Relaxed structures from a DFT study of CoCp(CO)2 adsorbed on Ge(100)-(2×1), with one Cl on each dimer atom

They can include metastable forms and reference structures, such as a clean host or a free molecule. Learned potentials proposed many of the starting structures, and made any amorphous part.

A slab (C7Cl8CoGe56H21O2), relaxed in r2SCAN+rVV10 with the first 32 atoms held:
95
Lattice="11.3135 0 0 0 11.3135 0 0 0 32" pbc="T T F"
H 3.676 0.848 5.005
H 9.331 0.846 5
H 4.809 1.98 5.005
H 10.467 1.982 5
H 0.846 3.675 5
H 6.505 3.676 5.005
H 1.982 4.811 5
H 7.637 4.809 5.005
H 3.675 6.503 5
H 9.333 6.505 5.005
H 4.811 7.639 5
H 10.465 7.637 5.005
H 0.848 9.333 5.005
H 6.503 9.331 5
H 1.98 10.465 5.005
H 7.639 10.467 5
Ge 2.828 0 5.937
Ge 8.485 0 5.937
Ge 0 2.828 5.937
Ge 5.657 2.828 5.937
Ge 2.828 5.657 5.937
Ge 8.485 5.657 5.937
Ge 0 8.485 5.937
Ge 5.657 8.485 5.937
Ge 1.414 1.414 7.351
Ge 7.071 1.414 7.351
Ge 4.243 4.243 7.351
Ge 9.899 4.243 7.351
Ge 1.414 7.071 7.351
Ge 7.071 7.071 7.351
Ge 4.243 9.899 7.351
Ge 9.899 9.899 7.351
Ge 11.294 0.019 8.756
Ge 2.81 2.847 8.757
Ge 8.504 2.809 8.758
Ge 0.02 5.636 8.758
Ge 5.638 5.676 8.757
Ge 2.848 8.466 8.757
Ge 8.466 8.503 8.757
Ge 5.676 11.294 8.758
Ge 4.242 1.414 10.094
Ge 7.07 4.242 10.094
Ge 9.898 7.067 10.093
Ge 1.413 9.899 10.092
Ge 9.9 1.415 10.242
Ge 1.415 4.24 10.243
Ge 4.242 7.069 10.241
Ge 7.072 9.897 10.242
Ge 2.826 0 11.466
Ge 5.656 2.829 11.469
Ge 8.486 5.653 11.47
Ge 11.312 8.483 11.463
Ge 8.486 0 11.694
Ge 0.001 2.826 11.699
Ge 2.831 5.653 11.696
Ge 5.657 8.482 11.694
Ge 1.48 1.352 13.013
Ge 7.004 1.472 13.004
Ge 4.304 4.176 13.016
Ge 9.836 4.301 13.015
Ge 7.132 7.005 13.01
Ge 1.35 7.13 13.003
Ge 9.965 9.837 13.004
Ge 4.186 9.966 13.001
Ge 2.309 9.007 14.243
Ge 5.144 0.512 14.27
Ge 3.36 2.295 14.266
Ge 7.964 3.337 14.266
Ge 6.185 5.127 14.264
Ge 10.79 6.179 14.263
Ge 9.008 7.965 14.255
Ge 0.525 10.788 14.261
Cl 2.849 2.806 16.293
Cl 8.473 2.797 16.286
Cl 5.675 5.649 16.293
Cl 11.305 5.665 16.289
Cl 2.831 8.458 16.265
Cl 8.479 8.512 16.274
Cl 5.679 11.281 16.293
Cl 11.312 11.28 16.284
H 5.647 8.417 17.487
C 5.64 8.634 18.542
H 3.744 9.759 18.831
O 9.118 11.127 18.75
C 8.044 10.81 19.012
H 7.6 7.813 19.235
C 4.643 9.335 19.251
Co 6.438 10.361 19.425
C 5.92 0.687 19.494
O 5.576 1.782 19.541
C 6.678 8.322 19.473
C 5.041 9.413 20.635
C 6.285 8.768 20.776
H 4.484 9.902 21.419
H 6.857 8.664 21.684

A slab (C7Cl8CoGe56H21O2), relaxed in r2SCAN+rVV10 with the first 32 atoms held:
95
Lattice="11.3135 0 0 0 11.3135 0 0 0 32" pbc="T T F"
H 3.676 0.848 5.005
H 9.331 0.846 5
H 4.809 1.98 5.005
H 10.467 1.982 5
H 0.846 3.675 5
H 6.505 3.676 5.005
H 1.982 4.811 5
H 7.637 4.809 5.005
H 3.675 6.503 5
H 9.333 6.505 5.005
H 4.811 7.639 5
H 10.465 7.637 5.005
H 0.848 9.333 5.005
H 6.503 9.331 5
H 1.98 10.465 5.005
H 7.639 10.467 5
Ge 2.828 0 5.937
Ge 8.485 0 5.937
Ge 0 2.828 5.937
Ge 5.657 2.828 5.937
Ge 2.828 5.657 5.937
Ge 8.485 5.657 5.937
Ge 0 8.485 5.937
Ge 5.657 8.485 5.937
Ge 1.414 1.414 7.351
Ge 7.071 1.414 7.351
Ge 4.243 4.243 7.351
Ge 9.899 4.243 7.351
Ge 1.414 7.071 7.351
Ge 7.071 7.071 7.351
Ge 4.243 9.899 7.351
Ge 9.899 9.899 7.351
Ge 11.293 0.02 8.758
Ge 2.81 2.846 8.757
Ge 8.505 2.809 8.757
Ge 0.02 5.636 8.756
Ge 5.638 5.675 8.758
Ge 2.848 8.466 8.757
Ge 8.466 8.504 8.757
Ge 5.677 11.293 8.756
Ge 4.243 1.412 10.093
Ge 7.071 4.24 10.095
Ge 9.901 7.069 10.092
Ge 1.415 9.901 10.094
Ge 9.899 1.415 10.244
Ge 1.414 4.24 10.242
Ge 4.241 7.071 10.241
Ge 7.072 9.9 10.241
Ge 2.828 0.002 11.47
Ge 5.657 2.824 11.468
Ge 8.488 5.654 11.466
Ge 0.001 8.485 11.465
Ge 8.484 0.001 11.698
Ge 0.001 2.827 11.699
Ge 2.828 5.654 11.693
Ge 5.658 8.486 11.693
Ge 1.479 1.353 13.017
Ge 7.009 1.476 13.015
Ge 4.309 4.18 13.002
Ge 9.835 4.302 13.011
Ge 7.129 7.002 13
Ge 1.349 7.129 13.004
Ge 9.964 9.837 13.007
Ge 4.182 9.962 13.009
Ge 9.004 7.959 14.247
Ge 5.131 0.524 14.265
Ge 3.352 2.315 14.267
Ge 7.954 3.358 14.263
Ge 6.172 5.139 14.265
Ge 10.789 6.178 14.26
Ge 2.308 9 14.255
Ge 0.525 10.787 14.265
Cl 8.462 2.847 16.291
Cl 2.842 2.857 16.286
Cl 0.003 5.681 16.282
Cl 5.638 5.669 16.292
Cl 2.843 8.446 16.273
Cl 8.479 8.493 16.273
Cl 0.011 11.3 16.292
Cl 5.641 11.305 16.292
H 5.698 8.476 17.547
C 5.676 8.235 18.597
O 2.249 5.644 18.683
H 7.59 7.152 18.924
C 3.31 5.984 18.969
H 3.674 8.989 19.242
C 6.667 7.543 19.323
Co 4.896 6.468 19.417
O 5.84 3.759 19.474
C 5.463 4.843 19.45
C 4.601 8.499 19.5
C 6.228 7.425 20.693
C 4.964 8.034 20.806
H 6.773 6.932 21.482
H 4.36 8.102 21.696

A slab (C7Cl8CoGe56H21O2), relaxed in r2SCAN+rVV10 with the first 32 atoms held:
95
Lattice="11.3135 0 0 0 11.3135 0 0 0 32" pbc="T T F"
H 3.676 0.848 5.005
H 9.331 0.846 5
H 4.809 1.98 5.005
H 10.467 1.982 5
H 0.846 3.675 5
H 6.505 3.676 5.005
H 1.982 4.811 5
H 7.637 4.809 5.005
H 3.675 6.503 5
H 9.333 6.505 5.005
H 4.811 7.639 5
H 10.465 7.637 5.005
H 0.848 9.333 5.005
H 6.503 9.331 5
H 1.98 10.465 5.005
H 7.639 10.467 5
Ge 2.828 0 5.937
Ge 8.485 0 5.937
Ge 0 2.828 5.937
Ge 5.657 2.828 5.937
Ge 2.828 5.657 5.937
Ge 8.485 5.657 5.937
Ge 0 8.485 5.937
Ge 5.657 8.485 5.937
Ge 1.414 1.414 7.351
Ge 7.071 1.414 7.351
Ge 4.243 4.243 7.351
Ge 9.899 4.243 7.351
Ge 1.414 7.071 7.351
Ge 7.071 7.071 7.351
Ge 4.243 9.899 7.351
Ge 9.899 9.899 7.351
Ge 11.293 0.02 8.756
Ge 2.809 2.847 8.757
Ge 8.504 2.81 8.758
Ge 0.02 5.636 8.758
Ge 5.638 5.677 8.757
Ge 2.848 8.466 8.757
Ge 8.466 8.503 8.757
Ge 5.676 11.294 8.758
Ge 4.243 1.416 10.094
Ge 7.07 4.244 10.093
Ge 9.899 7.069 10.094
Ge 1.414 9.9 10.092
Ge 9.9 1.416 10.242
Ge 1.415 4.241 10.243
Ge 4.242 7.07 10.241
Ge 7.073 9.899 10.242
Ge 2.827 0.002 11.466
Ge 5.657 2.832 11.468
Ge 8.486 5.654 11.47
Ge 0 8.484 11.464
Ge 8.486 0.002 11.693
Ge 0.001 2.828 11.699
Ge 2.83 5.655 11.697
Ge 5.657 8.483 11.693
Ge 1.48 1.354 13.012
Ge 7.005 1.475 13.002
Ge 4.305 4.179 13.016
Ge 9.836 4.303 13.016
Ge 7.133 7.007 13.009
Ge 1.351 7.132 13.006
Ge 9.966 9.839 13.004
Ge 4.186 9.967 13
Ge 2.311 9.01 14.245
Ge 5.144 0.515 14.267
Ge 3.361 2.297 14.264
Ge 7.963 3.34 14.267
Ge 6.185 5.131 14.265
Ge 10.79 6.182 14.264
Ge 9.008 7.968 14.256
Ge 0.526 10.791 14.26
Cl 2.852 2.808 16.292
Cl 8.472 2.799 16.287
Cl 5.676 5.659 16.293
Cl 11.304 5.668 16.291
Cl 2.836 8.471 16.27
Cl 8.478 8.519 16.274
Cl 0.001 11.285 16.283
Cl 5.685 11.294 16.29
H 5.646 8.47 17.521
C 5.653 8.704 18.573
O 9.145 11.195 18.734
H 3.761 9.837 18.866
C 8.07 10.885 18.999
H 7.62 7.892 19.255
C 4.665 9.419 19.282
Co 6.463 10.445 19.419
C 5.947 0.772 19.457
O 5.605 1.869 19.483
C 6.701 8.406 19.496
C 5.079 9.518 20.661
C 6.324 8.873 20.797
H 4.532 10.021 21.443
H 6.907 8.783 21.698

A slab (C7Cl8CoGe56H21O2), relaxed in r2SCAN+rVV10 with the first 32 atoms held:
95
Lattice="11.3135 0 0 0 11.3135 0 0 0 32" pbc="T T F"
H 3.676 0.848 5.005
H 9.331 0.846 5
H 4.809 1.98 5.005
H 10.467 1.982 5
H 0.846 3.675 5
H 6.505 3.676 5.005
H 1.982 4.811 5
H 7.637 4.809 5.005
H 3.675 6.503 5
H 9.333 6.505 5.005
H 4.811 7.639 5
H 10.465 7.637 5.005
H 0.848 9.333 5.005
H 6.503 9.331 5
H 1.98 10.465 5.005
H 7.639 10.467 5
Ge 2.828 0 5.937
Ge 8.485 0 5.937
Ge 0 2.828 5.937
Ge 5.657 2.828 5.937
Ge 2.828 5.657 5.937
Ge 8.485 5.657 5.937
Ge 0 8.485 5.937
Ge 5.657 8.485 5.937
Ge 1.414 1.414 7.351
Ge 7.071 1.414 7.351
Ge 4.243 4.243 7.351
Ge 9.899 4.243 7.351
Ge 1.414 7.071 7.351
Ge 7.071 7.071 7.351
Ge 4.243 9.899 7.351
Ge 9.899 9.899 7.351
Ge 11.293 0.02 8.757
Ge 2.809 2.848 8.757
Ge 8.504 2.81 8.758
Ge 0.02 5.637 8.758
Ge 5.637 5.677 8.757
Ge 2.847 8.467 8.757
Ge 8.466 8.504 8.757
Ge 5.676 11.295 8.758
Ge 4.242 1.416 10.095
Ge 7.07 4.245 10.093
Ge 9.898 7.069 10.094
Ge 1.413 9.901 10.092
Ge 9.9 1.416 10.242
Ge 1.414 4.242 10.244
Ge 4.242 7.071 10.241
Ge 7.072 9.899 10.242
Ge 2.825 0.002 11.466
Ge 5.656 2.833 11.467
Ge 8.486 5.655 11.471
Ge 11.312 8.485 11.465
Ge 8.486 0.003 11.694
Ge -0.001 2.829 11.7
Ge 2.829 5.656 11.697
Ge 5.657 8.484 11.693
Ge 1.479 1.355 13.012
Ge 7.005 1.477 13.002
Ge 4.304 4.181 13.015
Ge 9.835 4.305 13.017
Ge 7.132 7.008 13.01
Ge 1.35 7.134 13.007
Ge 9.965 9.841 13.007
Ge 4.186 9.969 13
Ge 2.312 9.011 14.246
Ge 5.143 0.518 14.264
Ge 3.36 2.299 14.262
Ge 7.962 3.341 14.268
Ge 6.183 5.133 14.266
Ge 10.789 6.184 14.267
Ge 9.006 7.97 14.259
Ge 0.527 10.792 14.262
Cl 2.854 2.807 16.292
Cl 8.471 2.798 16.287
Cl 5.672 5.663 16.293
Cl 11.305 5.669 16.292
Cl 2.841 8.472 16.271
Cl 8.472 8.52 16.278
Cl 0.002 11.287 16.285
Cl 5.672 11.308 16.294
H 5.644 8.502 17.576
C 5.62 8.774 18.619
O 9.051 11.306 18.682
H 3.704 9.881 18.827
C 7.982 10.996 18.972
C 4.604 9.494 19.278
C 5.856 0.879 19.443
H 7.583 8.018 19.376
Co 6.385 10.555 19.424
O 5.505 1.972 19.456
C 6.651 8.524 19.579
C 4.985 9.651 20.661
C 6.236 9.03 20.851
H 4.411 10.173 21.411
H 6.797 8.981 21.77

A slab (C7Cl8CoGe56H21O2), relaxed in r2SCAN+rVV10 with the first 32 atoms held:
95
Lattice="11.3135 0 0 0 11.3135 0 0 0 32" pbc="T T F"
H 3.676 0.848 5.005
H 9.331 0.846 5
H 4.809 1.98 5.005
H 10.467 1.982 5
H 0.846 3.675 5
H 6.505 3.676 5.005
H 1.982 4.811 5
H 7.637 4.809 5.005
H 3.675 6.503 5
H 9.333 6.505 5.005
H 4.811 7.639 5
H 10.465 7.637 5.005
H 0.848 9.333 5.005
H 6.503 9.331 5
H 1.98 10.465 5.005
H 7.639 10.467 5
Ge 2.828 0 5.937
Ge 8.485 0 5.937
Ge 0 2.828 5.937
Ge 5.657 2.828 5.937
Ge 2.828 5.657 5.937
Ge 8.485 5.657 5.937
Ge 0 8.485 5.937
Ge 5.657 8.485 5.937
Ge 1.414 1.414 7.351
Ge 7.071 1.414 7.351
Ge 4.243 4.243 7.351
Ge 9.899 4.243 7.351
Ge 1.414 7.071 7.351
Ge 7.071 7.071 7.351
Ge 4.243 9.899 7.351
Ge 9.899 9.899 7.351
Ge 11.293 0.02 8.756
Ge 2.808 2.848 8.754
Ge 8.502 2.816 8.755
Ge 0.016 5.638 8.765
Ge 5.637 5.678 8.758
Ge 2.854 8.462 8.754
Ge 8.466 8.503 8.757
Ge 5.678 11.287 8.761
Ge 4.242 1.414 10.085
Ge 7.073 4.25 10.096
Ge 9.887 7.07 10.103
Ge 1.42 9.897 10.08
Ge 9.896 1.419 10.235
Ge 1.419 4.242 10.246
Ge 4.244 7.071 10.247
Ge 7.073 9.887 10.251
Ge 2.827 0 11.455
Ge 5.656 2.828 11.454
Ge 8.463 5.67 11.493
Ge 0.01 8.483 11.452
Ge 8.486 0.005 11.688
Ge 11.304 2.832 11.693
Ge 2.845 5.645 11.701
Ge 5.667 8.466 11.716
Ge 1.467 1.345 12.995
Ge 7.009 1.487 12.993
Ge 4.361 4.197 13.01
Ge 9.825 4.31 13.006
Ge 1.355 7.127 12.996
Ge 9.977 9.845 12.984
Ge 4.185 9.965 12.993
Ge 7.091 6.963 13.084
Ge 5.122 0.54 14.237
Ge 3.34 2.326 14.213
Ge 9.012 7.98 14.222
Ge 2.32 8.997 14.238
Ge 7.949 3.359 14.257
Ge 10.787 6.185 14.257
Ge 0.538 10.779 14.264
Ge 6.13 5.132 14.455
Cl 8.706 2.586 16.146
Cl 2.789 2.875 16.23
H 4.34 5.523 16.223
Cl 2.87 8.394 16.234
Cl 8.617 8.676 16.241
Cl 5.616 0.053 16.29
Cl 11.279 5.701 16.299
Cl 0.095 11.278 16.31
C 5.414 5.437 16.388
H 5.833 7.62 16.888
C 6.023 6.582 17.118
H 5.429 3.326 17.262
C 5.812 4.336 17.314
C 7.12 6.12 17.899
C 6.988 4.713 18.019
H 7.888 6.728 18.351
Cl 3.149 5.768 18.525
H 7.635 4.057 18.58
Co 5.403 5.647 18.874
C 5.368 7.068 19.926
C 5.175 4.477 20.181
O 5.316 8.015 20.554
O 4.993 3.691 20.983
